Relaxed point defects in Hf2AlN (P63/mmc)

Each is one defect in a periodic cell, named by the atoms that it adds and removes. Nearby atoms may have rearranged, and its site needn't be the most stable one. Unless it was free, the lattice is the bulk crystal's, which may come from another functional.

Si in place of one N atom (Al18Hf36N17Si), relaxed in LDA:
72
Lattice="-9.4388 0 0 4.7194 -8.1743 0 0 0 14.0419" pbc="T T T"
N -3.129 -5.42 0
N 3.129 -5.42 0
N -1.59 -2.754 0
N 1.59 -2.754 0
N -4.719 -2.725 0.016
N -6.258 0 0
N -3.18 0 0
Si 0 0 0
Hf 0 -7.256 1.266
Hf -3.008 -7.186 1.337
Hf 3.008 -7.186 1.337
Hf -4.719 -4.54 1.252
Hf -1.564 -4.546 1.266
Hf 1.564 -4.546 1.266
Hf 0 -1.976 1.337
Hf -6.292 -1.817 1.252
Hf -3.147 -1.817 1.252
Al -4.719 -6.334 3.524
Al -6.297 -3.635 3.518
Al -3.142 -3.635 3.518
Al -7.845 -0.92 3.524
Al -4.719 -0.904 3.518
Al -1.593 -0.92 3.524
Al -1.522 -6.328 3.554
Al 1.522 -6.328 3.554
Al 0 -3.693 3.554
Hf -3.148 -7.267 5.763
Hf 0 -7.267 5.782
Hf 3.148 -7.267 5.763
Hf -4.719 -4.54 5.777
Hf -1.574 -4.541 5.782
Hf 1.574 -4.541 5.782
Hf -6.291 -1.817 5.777
Hf -3.147 -1.817 5.777
Hf 0 -1.814 5.763
N -3.15 -5.456 7.021
N 3.15 -5.456 7.021
N 0 -5.45 7.022
N -4.719 -2.725 7.02
N -1.569 -2.718 7.021
N 1.569 -2.718 7.021
N -6.3 0 7.021
N -3.139 0 7.021
N 0 0 7.021
Hf -4.719 -6.36 8.279
Hf -1.572 -6.357 8.265
Hf 1.572 -6.357 8.265
Hf -6.294 -3.634 8.26
Hf -3.145 -3.634 8.26
Hf 0 -3.634 8.265
Hf -7.867 -0.907 8.279
Hf -4.719 -0.907 8.26
Hf -1.571 -0.907 8.279
Al -3.126 -7.254 10.518
Al 0 -7.271 10.524
Al 3.126 -7.254 10.518
Al -4.719 -4.482 10.488
Al -1.577 -4.539 10.524
Al 1.577 -4.539 10.524
Al -6.241 -1.846 10.488
Al -3.198 -1.846 10.488
Al 0 -1.84 10.518
Hf -4.719 -6.198 12.705
Hf -7.727 -0.988 12.705
Hf -1.712 -0.988 12.705
Hf -1.572 -6.357 12.79
Hf 1.572 -6.357 12.79
Hf -6.284 -3.628 12.776
Hf -3.155 -3.628 12.776
Hf 0 -3.634 12.79
Hf -4.719 -0.919 12.776
N 0 -5.45 14.026
